Relaxed crystal structures

Hg7Zn24GeS32 (Cm), relaxed in r2SCANh:
{"group": "Cm", "cell": {"a": 18.593, "b": 15.566, "c": 12.809, "beta": 133.47}, "sites": [["Hg", "2a", 0, 0, 0], ["Hg", "2a", 0.0007, 0, 0.5009], ["Hg", "2a", 0.4994, 0, 0.4977], ["Hg", "4b", 0.335, 0.2496, 0.0847], ["Hg", "4b", 0.3349, 0.25, 0.5854], ["Zn", "2a", 0.3287, 0, 0.574], ["Zn", "2a", 0.3305, 0, 0.0794], ["Zn", "2a", 0.8303, 0, 0.5778], ["Zn", "2a", 0.8307, 0, 0.0788], ["Zn", "4b", 0.0042, 0.2503, 0.5023], ["Zn", "4b", 0.0049, 0.2504, 0.0026], ["Zn", "4b", 0.085, 0.1249, 0.3318], ["Zn", "4b", 0.0853, 0.1247, 0.8322], ["Zn", "4b", 0.0855, 0.3753, 0.3342], ["Zn", "4b", 0.0856, 0.3752, 0.8309], ["Zn", "4b", 0.2482, 0.1255, 0.7447], ["Zn", "4b", 0.2488, 0.1257, 0.2456], ["Zn", "4b", 0.2504, 0.3747, 0.7477], ["Zn", "4b", 0.2508, 0.3745, 0.2478], ["Ge", "2a", 0.4982, 0, 0.9957], ["S", "2a", 0.3171, 0, 0.7439], ["S", "2a", 0.3212, 0, 0.2527], ["S", "2a", 0.4972, 0, 0.6955], ["S", "2a", 0.4982, 0, 0.2032], ["S", "2a", 0.8229, 0, 0.2535], ["S", "2a", 0.8226, 0, 0.7527], ["S", "2a", 0.9979, 0, 0.1965], ["S", "2a", 0.9978, 0, 0.6964], ["S", "4b", 0.0123, 0.2499, 0.6928], ["S", "4b", 0.0128, 0.2505, 0.1931], ["S", "4b", 0.0884, 0.1324, 0.0178], ["S", "4b", 0.0878, 0.1327, 0.5172], ["S", "4b", 0.0897, 0.3675, 0.5208], ["S", "4b", 0.0906, 0.3674, 0.0184], ["S", "4b", 0.2454, 0.1186, 0.4244], ["S", "4b", 0.246, 0.1175, 0.9253], ["S", "4b", 0.246, 0.3821, 0.4256], ["S", "4b", 0.2467, 0.3822, 0.9263], ["S", "4b", 0.3374, 0.2497, 0.2856], ["S", "4b", 0.3374, 0.2496, 0.7863]]}

CaHg7Zn24S32 (Cm), relaxed in r2SCANh:
{"group": "Cm", "cell": {"a": 18.61, "b": 15.614, "c": 12.794, "beta": 133.42}, "sites": [["Ca", "2a", 0, 0, 0], ["Hg", "2a", 0.0007, 0, 0.5116], ["Hg", "2a", 0.4994, 0, 0.0103], ["Hg", "2a", 0.5015, 0, 0.5098], ["Hg", "4b", 0.3358, 0.25, 0.0944], ["Hg", "4b", 0.3358, 0.2501, 0.5956], ["Zn", "2a", 0.3313, 0, 0.0893], ["Zn", "2a", 0.3314, 0, 0.5876], ["Zn", "2a", 0.8281, 0, 0.5836], ["Zn", "2a", 0.8315, 0, 0.0901], ["Zn", "4b", 0.0051, 0.2487, 0.5123], ["Zn", "4b", 0.0065, 0.2522, 0.0133], ["Zn", "4b", 0.0859, 0.1241, 0.3435], ["Zn", "4b", 0.0858, 0.3749, 0.3419], ["Zn", "4b", 0.0858, 0.3757, 0.8418], ["Zn", "4b", 0.0879, 0.1267, 0.8427], ["Zn", "4b", 0.247, 0.3738, 0.7534], ["Zn", "4b", 0.2497, 0.3748, 0.2555], ["Zn", "4b", 0.2516, 0.1252, 0.7573], ["Zn", "4b", 0.2534, 0.1272, 0.2598], ["S", "2a", 0.323, 0, 0.2635], ["S", "2a", 0.3233, 0, 0.7623], ["S", "2a", 0.4987, 0, 0.2078], ["S", "2a", 0.4985, 0, 0.7057], ["S", "2a", 0.8121, 0, 0.7489], ["S", "2a", 0.8234, 0, 0.2649], ["S", "2a", 0.9984, 0, 0.2095], ["S", "2a", 0.9985, 0, 0.7106], ["S", "4b", 0.013, 0.2506, 0.7025], ["S", "4b", 0.0136, 0.2495, 0.2034], ["S", "4b", 0.0873, 0.3666, 0.5261], ["S", "4b", 0.0893, 0.3699, 0.0281], ["S", "4b", 0.0905, 0.1316, 0.531], ["S", "4b", 0.0955, 0.1392, 0.0315], ["S", "4b", 0.2462, 0.3813, 0.4345], ["S", "4b", 0.2469, 0.118, 0.4362], ["S", "4b", 0.2466, 0.3824, 0.936], ["S", "4b", 0.2481, 0.1176, 0.9364], ["S", "4b", 0.3383, 0.2505, 0.7969], ["S", "4b", 0.3391, 0.2517, 0.2965]]}

MgHg7Zn24S32 (Cm), relaxed in r2SCANh:
{"group": "Cm", "cell": {"a": 18.555, "b": 15.553, "c": 12.768, "beta": 133.48}, "sites": [["Mg", "2a", 0, 0, 0], ["Hg", "2a", 0.0003, 0, 0.4968], ["Hg", "2a", 0.5003, 0, 0.4965], ["Hg", "2a", 0.5006, 0, 0.9975], ["Hg", "4b", 0.3353, 0.25, 0.0818], ["Hg", "4b", 0.3355, 0.2499, 0.5821], ["Zn", "2a", 0.3307, 0, 0.0793], ["Zn", "2a", 0.3306, 0, 0.5797], ["Zn", "2a", 0.831, 0, 0.0782], ["Zn", "2a", 0.8324, 0, 0.5828], ["Zn", "4b", 0.0052, 0.2491, 0.0041], ["Zn", "4b", 0.0052, 0.2501, 0.5041], ["Zn", "4b", 0.0848, 0.1235, 0.8361], ["Zn", "4b", 0.0854, 0.1246, 0.3333], ["Zn", "4b", 0.0858, 0.3751, 0.3353], ["Zn", "4b", 0.0859, 0.3754, 0.8355], ["Zn", "4b", 0.2489, 0.1249, 0.2487], ["Zn", "4b", 0.2492, 0.1253, 0.7489], ["Zn", "4b", 0.2506, 0.3748, 0.2503], ["Zn", "4b", 0.251, 0.3752, 0.7507], ["S", "2a", 0.3229, 0, 0.3891], ["S", "2a", 0.3225, 0, 0.8882], ["S", "2a", 0.4983, 0, 0.2956], ["S", "2a", 0.4982, 0, 0.796], ["S", "2a", 0.8231, 0, 0.3904], ["S", "2a", 0.8283, 0, 0.8921], ["S", "2a", 0.9981, 0, 0.2962], ["S", "2a", 0.9982, 0, 0.8049], ["S", "4b", 0.0133, 0.2497, 0.3291], ["S", "4b", 0.0132, 0.2501, 0.8291], ["S", "4b", 0.0863, 0.1279, 0.1506], ["S", "4b", 0.0886, 0.132, 0.6568], ["S", "4b", 0.0894, 0.3672, 0.156], ["S", "4b", 0.0901, 0.3681, 0.6567], ["S", "4b", 0.2458, 0.1178, 0.5623], ["S", "4b", 0.2465, 0.1178, 0.0633], ["S", "4b", 0.2465, 0.3821, 0.5633], ["S", "4b", 0.2468, 0.3826, 0.0634], ["S", "4b", 0.3372, 0.2494, 0.3848], ["S", "4b", 0.3375, 0.2498, 0.8851]]}

Hg7Zn24SnS32 (Cm), relaxed in r2SCANh:
{"group": "Cm", "cell": {"a": 18.621, "b": 15.596, "c": 12.831, "beta": 133.42}, "sites": [["Hg", "2a", 0, 0, 0], ["Hg", "2a", 0.0021, 0, 0.5004], ["Hg", "2a", 0.5003, 0, 0.4975], ["Hg", "4b", 0.3356, 0.2495, 0.0841], ["Hg", "4b", 0.3358, 0.2499, 0.5856], ["Zn", "2a", 0.3275, 0, 0.569], ["Zn", "2a", 0.3303, 0, 0.0804], ["Zn", "2a", 0.8314, 0, 0.5775], ["Zn", "2a", 0.8318, 0, 0.0796], ["Zn", "4b", 0.0044, 0.2511, 0.5021], ["Zn", "4b", 0.0063, 0.2491, 0.0028], ["Zn", "4b", 0.0854, 0.1253, 0.3312], ["Zn", "4b", 0.086, 0.1244, 0.8316], ["Zn", "4b", 0.0872, 0.3744, 0.3372], ["Zn", "4b", 0.0873, 0.3745, 0.8299], ["Zn", "4b", 0.2461, 0.1263, 0.7414], ["Zn", "4b", 0.2486, 0.1259, 0.2441], ["Zn", "4b", 0.2526, 0.3746, 0.7489], ["Zn", "4b", 0.2537, 0.3734, 0.2501], ["Sn", "2a", 0.4963, 0, 0.9932], ["S", "2a", 0.3057, 0, 0.7267], ["S", "2a", 0.3216, 0, 0.2539], ["S", "2a", 0.4977, 0, 0.6966], ["S", "2a", 0.4994, 0, 0.2138], ["S", "2a", 0.8237, 0, 0.2538], ["S", "2a", 0.8236, 0, 0.7522], ["S", "2a", 0.9988, 0, 0.1969], ["S", "2a", 0.9986, 0, 0.6954], ["S", "4b", 0.0128, 0.2495, 0.6923], ["S", "4b", 0.0135, 0.251, 0.1927], ["S", "4b", 0.0864, 0.1338, 0.5146], ["S", "4b", 0.0887, 0.1311, 0.0168], ["S", "4b", 0.0917, 0.3673, 0.5239], ["S", "4b", 0.0964, 0.3617, 0.0201], ["S", "4b", 0.2454, 0.1195, 0.4227], ["S", "4b", 0.2468, 0.1173, 0.925], ["S", "4b", 0.2469, 0.382, 0.4257], ["S", "4b", 0.2486, 0.3824, 0.9269], ["S", "4b", 0.3388, 0.2485, 0.2856], ["S", "4b", 0.3386, 0.249, 0.7867]]}

PbHg7Zn24S32 (Cm), relaxed in r2SCANh:
{"group": "Cm", "cell": {"a": 18.634, "b": 15.621, "c": 12.826, "beta": 133.44}, "sites": [["Pb", "2a", 0, 0, 0], ["Hg", "2a", 0.0019, 0, 0.506], ["Hg", "2a", 0.5008, 0, 0.0071], ["Hg", "2a", 0.5034, 0, 0.5067], ["Hg", "4b", 0.337, 0.2503, 0.0911], ["Hg", "4b", 0.3372, 0.2501, 0.5923], ["Zn", "2a", 0.333, 0, 0.0865], ["Zn", "2a", 0.3328, 0, 0.584], ["Zn", "2a", 0.829, 0, 0.5769], ["Zn", "2a", 0.8313, 0, 0.0871], ["Zn", "4b", 0.0061, 0.2486, 0.5091], ["Zn", "4b", 0.0079, 0.2523, 0.0098], ["Zn", "4b", 0.0869, 0.3747, 0.3382], ["Zn", "4b", 0.0872, 0.3757, 0.8383], ["Zn", "4b", 0.0884, 0.1254, 0.3436], ["Zn", "4b", 0.0893, 0.1263, 0.8371], ["Zn", "4b", 0.2471, 0.3733, 0.7484], ["Zn", "4b", 0.2502, 0.3744, 0.2512], ["Zn", "4b", 0.2541, 0.1253, 0.7555], ["Zn", "4b", 0.2559, 0.1273, 0.2577], ["S", "2a", 0.0001, 0, 0.2194], ["S", "2a", 0.3245, 0, 0.2604], ["S", "2a", 0.3249, 0, 0.7588], ["S", "2a", 0.5002, 0, 0.2044], ["S", "2a", 0.4999, 0, 0.7018], ["S", "2a", 0.8056, 0, 0.7331], ["S", "2a", 0.8235, 0, 0.2618], ["S", "2a", 0.9996, 0, 0.7056], ["S", "4b", 0.0142, 0.2508, 0.6988], ["S", "4b", 0.015, 0.2491, 0.1996], ["S", "4b", 0.0875, 0.366, 0.5213], ["S", "4b", 0.0902, 0.3701, 0.0239], ["S", "4b", 0.0931, 0.1322, 0.5306], ["S", "4b", 0.1001, 0.1427, 0.0281], ["S", "4b", 0.247, 0.3806, 0.43], ["S", "4b", 0.2482, 0.118, 0.4325], ["S", "4b", 0.2481, 0.3826, 0.9322], ["S", "4b", 0.2503, 0.1176, 0.9337], ["S", "4b", 0.34, 0.251, 0.7936], ["S", "4b", 0.3408, 0.2522, 0.2931]]}

PbHg7Zn24S32 (Cm), relaxed in HSEsol:
{"group": "Cm", "cell": {"a": 18.515, "b": 15.526, "c": 12.735, "beta": 133.4}, "sites": [["Pb", "2a", 0, 0, 0], ["Hg", "2a", 0.002, 0, 0.5072], ["Hg", "2a", 0.501, 0, 0.0077], ["Hg", "2a", 0.5032, 0, 0.5072], ["Hg", "4b", 0.337, 0.2503, 0.0917], ["Hg", "4b", 0.3372, 0.2501, 0.5929], ["Zn", "2a", 0.3334, 0, 0.0879], ["Zn", "2a", 0.3333, 0, 0.5856], ["Zn", "2a", 0.8293, 0, 0.5781], ["Zn", "2a", 0.8315, 0, 0.0883], ["Zn", "4b", 0.0058, 0.2485, 0.5097], ["Zn", "4b", 0.0074, 0.2524, 0.0105], ["Zn", "4b", 0.0869, 0.3748, 0.3393], ["Zn", "4b", 0.0871, 0.3757, 0.8393], ["Zn", "4b", 0.0884, 0.1255, 0.3445], ["Zn", "4b", 0.0892, 0.1263, 0.838], ["Zn", "4b", 0.2472, 0.3731, 0.7496], ["Zn", "4b", 0.2503, 0.3743, 0.2524], ["Zn", "4b", 0.2542, 0.1253, 0.7566], ["Zn", "4b", 0.2562, 0.1273, 0.2592], ["S", "2a", 0.0004, 0, 0.2194], ["S", "2a", 0.3253, 0, 0.2626], ["S", "2a", 0.3257, 0, 0.7611], ["S", "2a", 0.5004, 0, 0.2047], ["S", "2a", 0.5002, 0, 0.7023], ["S", "2a", 0.8055, 0, 0.7343], ["S", "2a", 0.8245, 0, 0.2642], ["S", "2a", 0.9998, 0, 0.7061], ["S", "4b", 0.0134, 0.2508, 0.6994], ["S", "4b", 0.0142, 0.2492, 0.2004], ["S", "4b", 0.0872, 0.3665, 0.5225], ["S", "4b", 0.09, 0.3705, 0.0251], ["S", "4b", 0.0927, 0.1317, 0.5317], ["S", "4b", 0.1002, 0.1428, 0.0295], ["S", "4b", 0.2473, 0.3802, 0.4317], ["S", "4b", 0.2484, 0.3821, 0.934], ["S", "4b", 0.2486, 0.1184, 0.4345], ["S", "4b", 0.2507, 0.118, 0.9355], ["S", "4b", 0.3397, 0.2509, 0.7934], ["S", "4b", 0.3406, 0.2522, 0.293]]}

Hg7CdZn24S32 (Cm), relaxed in r2SCANh:
{"group": "Cm", "cell": {"a": 18.576, "b": 15.569, "c": 12.784, "beta": 133.49}, "sites": [["Hg", "2a", 0, 0, 0.0002], ["Hg", "2a", 0.0001, 0, 0.5003], ["Hg", "2a", 0.5, 0, 0], ["Hg", "4b", 0.1649, 0.25, 0.4152], ["Hg", "4b", 0.165, 0.25, 0.9151], ["Cd", "2a", 0.5002, 0, 0.5027], ["Zn", "2a", 0.1696, 0, 0.4221], ["Zn", "2a", 0.1696, 0, 0.9221], ["Zn", "2a", 0.669, 0, 0.4218], ["Zn", "2a", 0.6698, 0, 0.922], ["Zn", "4b", 0.2503, 0.1254, 0.2537], ["Zn", "4b", 0.2504, 0.1253, 0.7538], ["Zn", "4b", 0.2502, 0.3748, 0.2536], ["Zn", "4b", 0.2504, 0.3748, 0.7537], ["Zn", "4b", 0.4149, 0.1243, 0.1686], ["Zn", "4b", 0.4146, 0.1249, 0.6675], ["Zn", "4b", 0.4146, 0.3753, 0.1679], ["Zn", "4b", 0.4146, 0.3753, 0.6679], ["Zn", "4b", 0.4952, 0.25, 0.4977], ["Zn", "4b", 0.4953, 0.2499, 0.9978], ["S", "2a", 0.0022, 0, 0.3036], ["S", "2a", 0.0021, 0, 0.8036], ["S", "2a", 0.1776, 0, 0.2474], ["S", "2a", 0.1777, 0, 0.7475], ["S", "2a", 0.5022, 0, 0.3061], ["S", "2a", 0.5022, 0, 0.8034], ["S", "2a", 0.6775, 0, 0.2475], ["S", "2a", 0.677, 0, 0.7464], ["S", "4b", 0.1628, 0.25, 0.2143], ["S", "4b", 0.1628, 0.25, 0.7142], ["S", "4b", 0.2538, 0.1178, 0.0744], ["S", "4b", 0.254, 0.1178, 0.5745], ["S", "4b", 0.2538, 0.3822, 0.0744], ["S", "4b", 0.2538, 0.3822, 0.5743], ["S", "4b", 0.4114, 0.1316, 0.4815], ["S", "4b", 0.4112, 0.1321, 0.982], ["S", "4b", 0.411, 0.3679, 0.4816], ["S", "4b", 0.4111, 0.3678, 0.9816], ["S", "4b", 0.4872, 0.25, 0.307], ["S", "4b", 0.4872, 0.25, 0.807]]}
